Relaxed structures from a DFT study of interstitial H near the interface of amorphous Al2O3 on amorphous InGaZnO4

They can include metastable forms and reference structures, such as a clean host or a free molecule. Learned potentials proposed many of the starting structures, and made any amorphous part.

A periodic cell (Al104Ga40HIn40O316Zn40, charge +1), relaxed in HSE06:
541
Lattice="11 11 0 -11 11 0 0 0 25.6374" pbc="T T T"
O -3.423 9.464 0.22
O 7.576 9.465 0.216
O 0.261 9.905 0.23
O 0.26 20.907 0.228
Ga -2.694 3.751 0.302
Ga -2.697 14.752 0.302
In 2.587 3.952 0.488
In 2.587 14.951 0.489
O -5.302 7.195 0.638
O 5.697 7.197 0.64
Zn -4.088 11.227 0.649
Zn 6.915 11.229 0.651
Zn -7.463 11.548 0.662
Zn 3.546 11.546 0.668
In -1.595 9.069 1.046
In -1.595 20.071 1.042
Ga -5.312 5.312 1.063
O -2.017 5.323 1.078
In -0.044 6.129 1.145
In -7.423 7.519 1.056
In 3.577 7.518 1.061
O 1.391 7.707 1.115
Ga -5.312 16.312 1.062
O -2.015 16.323 1.077
In -0.044 17.133 1.144
O 1.389 18.71 1.11
O -5.159 14.223 1.17
O 5.843 14.224 1.168
O 3.837 5.397 1.289
O 3.837 16.398 1.285
O -1.916 2.681 1.612
Zn -0.006 2.885 1.614
O -7.663 9.816 1.584
O 3.338 9.814 1.589
O -7.942 13.209 1.636
O 3.062 13.208 1.638
O -1.92 13.678 1.61
Zn -0.01 13.883 1.614
O 0.392 0.954 1.722
O 0.392 11.953 1.727
Zn -9.54 9.642 1.816
Zn 1.46 9.641 1.818
O 0.924 4.473 2.184
O 0.92 15.469 2.181
O -5.178 11.286 2.327
O 5.818 11.286 2.327
O -1.339 7.529 2.517
O -2.193 10.559 2.483
O 8.804 10.561 2.479
O -1.347 18.532 2.515
Ga -5.188 13.107 2.563
Ga 5.814 13.108 2.561
O -4.619 5.568 2.853
Zn -2.555 5.795 2.93
O -4.621 16.567 2.853
Zn -2.557 16.796 2.926
O -6.707 7.703 3.064
O 4.29 7.7 3.071
Ga -0.629 11.285 3.082
Ga 10.369 11.289 3.078
Ga -8.154 13.017 3.433
Ga 2.852 13.017 3.434
Zn -2.143 2.857 3.517
O 0.413 9.718 3.489
In -6.728 9.878 3.463
In 4.27 9.879 3.466
Zn -2.147 13.853 3.514
O 0.409 20.719 3.485
O 1.07 6.706 3.716
O 1.062 17.71 3.702
O -3.84 13.06 3.824
O 7.164 13.058 3.817
Ga -0.249 7.968 3.946
O -6.398 13.664 3.877
O 4.606 13.668 3.875
Ga -0.254 18.971 3.942
Ga 1.357 4.864 3.971
Zn -6.009 15.672 3.965
Zn 4.996 15.677 3.97
Ga 1.352 15.868 3.961
In -3.621 10.905 4.124
In 7.379 10.906 4.12
O -8.087 11.35 4.143
O 2.915 11.352 4.154
Zn 2.881 18.114 4.249
O -1.691 4.547 4.265
Zn 2.886 7.109 4.266
In -4.985 7.328 4.274
In 6.015 7.327 4.273
O -1.694 15.544 4.256
O 1.641 3.001 4.363
O -4.973 9.383 4.406
O 6.025 9.383 4.41
O 1.652 14.004 4.365
O -0.884 1.447 4.483
O -0.879 12.449 4.485
O 3.216 5.173 4.582
O 3.212 16.18 4.561
O -3.105 6.903 4.996
Zn -9.392 10.171 5.024
Zn 1.604 10.17 5.03
O -3.111 17.897 5.002
O -8.034 8.821 5.121
O 2.969 8.825 5.128
O -2.253 10.073 5.5
O 8.738 10.068 5.5
Ga -5.292 13.403 5.493
Ga 5.718 13.409 5.489
O -4.84 15.213 5.527
O 6.171 15.214 5.524
Zn 0.138 2.951 5.673
O -0.371 8.116 5.741
Zn 0.133 13.95 5.66
O -0.379 19.112 5.736
O 0.867 4.907 5.901
In -2.76 5.011 5.947
O -4.439 11.869 5.932
O 6.578 11.878 5.933
O 0.854 15.906 5.884
In -2.748 16.002 5.946
O -5.937 6.837 6.115
O 5.056 6.84 6.117
In 2.796 4.046 6.398
In 2.791 15.042 6.365
In -1.223 11.535 6.485
In 9.773 11.53 6.479
In -2.351 8.228 6.553
O -6.857 13.335 6.59
O 4.149 13.331 6.578
In -2.354 19.226 6.554
Zn 0.274 6.542 6.712
O -10.176 10.731 6.722
O 0.834 10.736 6.734
Zn 0.274 17.541 6.708
In -7.136 8.285 6.921
In 3.878 8.303 6.921
O -1.251 2.587 7.043
O -1.261 13.602 7.033
Zn -8.258 11.925 7.092
Zn 2.758 11.947 7.064
O 1.509 2.534 7.191
O 1.501 13.537 7.184
O -6.845 10.38 7.286
O 4.169 10.4 7.287
Zn -5.356 16.371 7.333
Zn -5.364 5.397 7.374
O -1.613 6.311 7.363
O -1.618 17.31 7.362
O 1.741 7.694 7.617
O 1.726 18.685 7.606
In -4.628 10.806 7.658
In 6.383 10.826 7.661
O -3.562 4.423 7.779
O -3.93 8.809 7.807
O 7.049 8.819 7.793
O -3.564 15.414 7.771
Ga 0.838 9.308 7.931
Ga 0.818 20.3 7.913
O 3.988 15.502 8.001
O 4.012 4.491 8.055
O -2.56 11.415 8.139
O 8.443 11.418 8.147
In -2.908 13.547 8.511
In 8.097 13.554 8.507
Ga -6.586 13.671 8.549
Ga 4.421 13.726 8.539
O 6.084 12.881 8.649
O -0.845 9.068 8.664
O -4.911 12.869 8.653
O -0.866 20.056 8.652
In 0.238 3.002 8.801
In 0.225 14.058 8.778
Zn -2.442 5.506 9.007
O -6.802 8.308 9.016
O 4.186 8.337 9.026
Zn -2.458 16.513 8.998
O -7.671 12.138 9.099
O 3.341 12.177 9.104
O 5.937 6.106 9.243
Ga -7.113 10.202 9.177
Ga 3.892 10.242 9.168
O -5.073 6.102 9.274
O -9.024 9.748 9.347
O 1.99 9.791 9.367
O -0.084 12.144 9.546
O -0.025 1.085 9.557
O -1.555 3.788 9.638
Zn 2.277 7.557 9.563
In -4.704 8.131 9.634
In 6.278 8.131 9.606
O -1.569 14.806 9.635
Zn 2.25 18.58 9.572
O -5.299 10.363 9.777
O 5.696 10.369 9.813
O 1.651 3.906 10.008
In -1.641 10.909 9.974
In 9.375 10.915 9.979
Zn 1.631 11.594 10.024
O 1.66 14.864 10.023
Ga -1.002 7.903 10.148
Zn -9.326 11.488 10.141
Ga -1.011 18.9 10.146
Ga 4.699 5.215 10.241
O -2.657 7.049 10.225
O -2.682 18.061 10.222
O 0.511 6.929 10.398
O -6.5 14.373 10.371
O 4.519 14.425 10.363
Ga 4.702 16.288 10.36
O 0.478 17.901 10.391
Zn 6.14 12.262 10.546
Zn -4.859 12.215 10.553
O -2.909 12.491 10.584
O 8.095 12.491 10.585
O 3.284 6.403 10.739
O 3.213 17.412 10.763
Ga 2.838 3.019 11.181
Ga 2.876 14.008 11.184
O -1.253 9.37 11.308
O -1.256 20.365 11.309
In 1.121 5.293 11.591
In 1.196 16.308 11.607
In -1.816 2.825 11.749
O -8.827 12.411 11.712
O 2.177 12.372 11.711
In -1.791 13.819 11.731
O -7.619 9.346 11.854
O 5.504 5.744 11.998
O -5.561 5.923 12.021
Zn -3.456 6.266 11.968
Ga 4.363 7.201 12.05
Ga -6.778 7.507 11.983
O 5.777 8.437 11.998
O -5.107 8.474 11.963
O 3.263 9.978 12.012
H 2.939 10.912 11.97
Zn -3.378 17.231 11.959
O -5.723 12.183 12.248
O 5.287 12.227 12.245
O -0.058 3.656 12.277
O -0.039 14.664 12.271
O -2.878 4.515 12.4
Zn -6.005 10.304 12.415
Zn 5.173 10.319 12.437
O -2.861 15.483 12.415
O 2.816 4.276 12.5
O 2.846 15.235 12.515
O -0.875 1.064 12.802
O -0.874 12.074 12.792
Ga 0.947 1.255 13.067
Ga -1.219 8.941 13.104
Ga 0.926 12.298 13.082
Ga -1.198 19.946 13.11
O -2.702 7.75 13.211
O -2.712 18.754 13.181
Ga -8.709 9.103 13.345
O 3.304 7.558 13.436
O 0.547 8.298 13.425
Ga 2.255 9.184 13.416
Zn 4.346 15.905 13.442
O 0.543 19.275 13.431
Zn 4.361 4.682 13.464
O 3.271 18.34 13.521
O 0.543 5.623 13.614
O 0.586 16.616 13.639
Ga -5.011 12.952 13.715
Ga 5.944 13.059 13.708
Ga -4.312 8.425 13.774
Ga 6.709 8.404 13.816
O -3.175 13.154 13.801
O 7.794 13.185 13.785
O -9.452 10.743 13.926
O 1.472 10.796 14.006
O 5.881 14.857 14.033
Al 0.069 3.992 14.072
Al -3.233 4.063 14.066
O -4.741 10.177 14.091
O 6.309 10.166 14.097
O -5.099 14.755 14.052
Al -3.235 15.032 14.077
Al 0.058 15.005 14.059
O 1.031 2.529 14.334
O 1.031 13.562 14.352
Al 0.623 6.981 14.633
O -1.52 9.923 14.601
O 9.482 9.924 14.607
Al 0.649 17.977 14.658
In -1.675 12.042 14.813
In 9.31 12.059 14.799
O -1.552 3.809 14.851
O -1.553 14.837 14.857
O -3.516 5.577 15.047
O -3.546 16.582 15.025
O -7.878 9.222 15.113
O -5.249 7.593 15.229
O 5.728 7.614 15.234
O 3.081 9.251 15.164
O 4.139 5.715 15.268
Al -7.348 7.499 15.337
Al 3.652 7.533 15.322
O -5.661 12.421 15.402
O 5.322 12.445 15.38
O 4.134 16.693 15.36
O -0.797 7.237 15.616
O -0.802 18.229 15.611
O 1.995 6.771 15.665
Al -9.034 10.435 15.67
Al 1.926 10.458 15.737
Al -4.796 10.904 15.702
Al 6.199 10.934 15.692
O 1.979 17.771 15.749
O 3.106 3.415 15.822
Al -5.161 5.67 15.823
Al -5.175 16.698 15.833
O 3.081 14.41 15.864
Al 1.426 2.529 16.081
O 0.692 4.278 16.057
Al 2.459 5.056 16.066
Al -2.358 6.488 16.073
Al -1.178 8.971 16.063
Al 1.409 13.541 16.108
O 0.673 15.278 16.131
Al 2.46 16.055 16.11
Al -2.366 17.481 16.053
Al -1.162 19.965 16.069
O -3.156 11.29 16.245
O 7.834 11.319 16.235
O 8.181 8.241 16.347
O -8.738 12.006 16.313
O -2.808 8.239 16.385
O 0.437 9.677 16.421
O 2.251 12.024 16.353
O -0.468 12.881 16.45
Al -6.383 13.751 16.417
Al 4.599 13.755 16.434
O 0.475 20.66 16.375
O -0.457 1.879 16.456
Al -1.18 3.569 16.668
Al -1.172 14.578 16.672
O -5.461 9.729 16.812
O 5.528 9.749 16.8
O -5.258 15.115 16.779
O 5.758 15.088 16.782
Al -4.488 8.196 16.947
Al 6.517 8.222 16.95
O -2.059 5.14 17.206
O -2.932 13.8 17.241
O -2.084 16.14 17.197
O -7.037 7.659 17.302
O 3.948 7.663 17.284
O 8.087 13.811 17.25
O -4.335 6.371 17.368
O -4.352 17.399 17.363
Al -3.711 4.325 17.63
Al -3.719 15.313 17.627
O -8.268 10.161 17.687
O 2.709 10.164 17.707
O 2.513 5.23 17.835
Al 4.176 9.313 17.844
Al -3.096 12.148 17.788
Al 7.905 12.159 17.788
Al -6.809 9.304 17.854
O -6.696 12.941 17.936
O 4.296 12.934 17.949
O 2.526 16.221 17.878
O 1.55 2.59 18.052
Al 0.966 9.584 18.13
Al -8.357 12.058 18.146
O 1.528 13.591 18.092
Al 0.987 20.584 18.086
Al 2.627 12.069 18.178
Al 2.735 6.88 18.347
Al 2.736 17.883 18.349
O -0.665 3.516 18.491
O -0.694 14.515 18.506
Al -0.101 1.794 18.638
Al 1.161 4.312 18.639
O 1.372 7.942 18.571
O -0.805 9.094 18.617
O 6.489 11.539 18.65
Al 1.145 15.32 18.637
O 1.375 18.952 18.574
O -0.813 20.096 18.553
O -4.268 8.478 18.726
O 6.738 8.495 18.721
O -4.514 11.529 18.651
Al -0.114 12.804 18.683
O -10.123 11.21 18.826
O -1.672 11.821 18.77
O 9.336 11.818 18.754
O 0.125 5.747 18.91
O 0.867 11.218 18.858
O 0.106 16.754 18.885
Al -1.535 5.044 19.218
Al -3.793 6.771 19.159
Al -1.548 16.053 19.217
Al -3.798 17.78 19.151
O -3.533 4.739 19.339
O -2.056 6.824 19.334
Al -0.309 7.435 19.297
O -3.541 15.746 19.332
O -2.062 17.836 19.328
Al -0.309 18.441 19.278
Al -5.878 12.507 19.477
Al 5.119 12.508 19.484
O -6.45 9.347 19.634
O 4.545 9.348 19.626
Al -1.521 10.314 19.679
Al 9.482 10.305 19.651
Al -4.622 9.96 19.797
Al 6.378 9.969 19.795
O 3.472 6.736 19.946
O -7.656 11.883 19.882
O 3.338 11.886 19.903
O 3.466 17.745 19.955
O 1.893 4.246 20.338
O 0.463 1.923 20.439
O -5.049 6.383 20.36
O 5.953 6.389 20.358
O 1.866 15.262 20.351
O -3.013 10.175 20.512
O 7.995 10.176 20.501
O 0.445 12.925 20.474
O -5.011 13.803 20.457
O 5.985 13.802 20.462
Al -6.149 7.764 20.744
Al 4.851 7.768 20.739
Al -10.026 11.205 20.715
Al 0.966 11.207 20.743
O -8.938 9.763 20.849
Al -4.847 15.624 20.795
Al 6.151 15.621 20.796
O -1.227 4.7 20.947
O 2.051 9.758 20.853
Al -7.246 10.467 20.946
O -5.431 11.353 20.883
O 5.569 11.351 20.882
O -1.232 15.712 20.944
O 0.101 7.474 21.02
Al 3.747 10.461 20.951
O 0.105 18.477 21.003
Al 2.957 5.477 21.062
O -0.569 10.392 21.109
Al 2.95 16.483 21.064
O -0.556 21.377 21.078
O 6.2 8.791 21.447
Al 1.309 3.005 21.47
O -4.799 8.784 21.456
Al 1.302 14.017 21.483
O 4.38 4.573 21.643
O 4.372 15.571 21.642
Al 0.06 5.776 21.814
Al 1.655 8.174 21.778
Al -4.4 12.663 21.817
Al 6.599 12.662 21.819
Al 0.058 16.785 21.81
Al 1.66 19.177 21.77
O -7.385 8.257 22.002
O 3.616 8.258 21.998
O 1.832 6.287 22.15
Al -3.412 9.619 22.139
Al 7.591 9.623 22.128
O -2.738 13.348 22.25
O 8.26 13.346 22.248
O 1.826 17.293 22.156
O -3.816 4.854 22.308
O -3.813 15.856 22.306
Al -2.132 4.199 22.392
Al -2.127 15.204 22.393
O -10.007 11.477 22.527
O -8.307 13.455 22.498
O 2.685 13.461 22.508
O 0.455 3.986 22.631
O 0.998 11.466 22.551
O 0.438 14.991 22.639
O -7.139 10.937 22.753
O 3.861 10.938 22.755
Al -0.399 10.242 22.887
Al -6.854 14.362 22.914
Al 4.143 14.364 22.916
Al -0.395 21.245 22.865
O -1.946 9.075 22.993
O 9.057 9.079 22.98
O -4.009 11.108 23.005
O 6.991 11.108 23.001
O -1.213 5.934 23.088
O -5.392 13.389 23.127
O 5.605 13.389 23.127
O -1.217 16.942 23.084
O 0.759 8.855 23.277
Al -8.539 11.853 23.3
Al 2.466 11.857 23.312
O 0.762 19.863 23.269
O -5.965 6.461 23.599
O 5.037 6.463 23.598
Al -6.851 7.925 23.627
Al 4.148 7.926 23.627
Al -4.422 5.762 23.711
Al -5.653 10.844 23.723
Al 5.35 10.844 23.723
Al -4.42 16.764 23.709
Al -1.717 7.459 23.757
Al -1.719 18.466 23.753
Al -2.302 12.726 23.865
Al 8.701 12.726 23.863
O -1.684 3.541 24.194
O -3.415 7.162 24.187
O -5.633 9.138 24.238
O 5.365 9.139 24.236
O -1.014 11.53 24.185
O 9.99 11.53 24.173
O -1.687 14.544 24.2
O -3.416 18.167 24.185
Al 0.103 3.925 24.32
Al 0.099 14.926 24.328
O -6.937 14.476 24.679
O 4.064 14.476 24.681
O 2.832 8.056 24.76
O 2.832 19.059 24.758
Al 1.042 8.392 25.008
O -8.866 11.528 24.956
O 2.14 11.53 24.968
Al -5.286 13.645 25.019
Al 5.717 13.647 25.019
Al 1.041 19.398 25.002
O -4.306 4.615 25.102
O -4.307 15.619 25.103
O 1.003 5.122 25.218
O -0.731 7.657 25.224
Al -4.444 8.22 25.181
Al 6.555 8.221 25.181
O -5.808 11.812 25.218
O 5.196 11.812 25.218
O -3.499 12.961 25.175
O 7.505 12.96 25.174
O 1.003 16.122 25.221
O -0.732 18.661 25.218
O 0.569 2.563 25.328
O 0.57 13.562 25.331
Al 0.429 0.738 25.488
Al 0.431 11.737 25.493
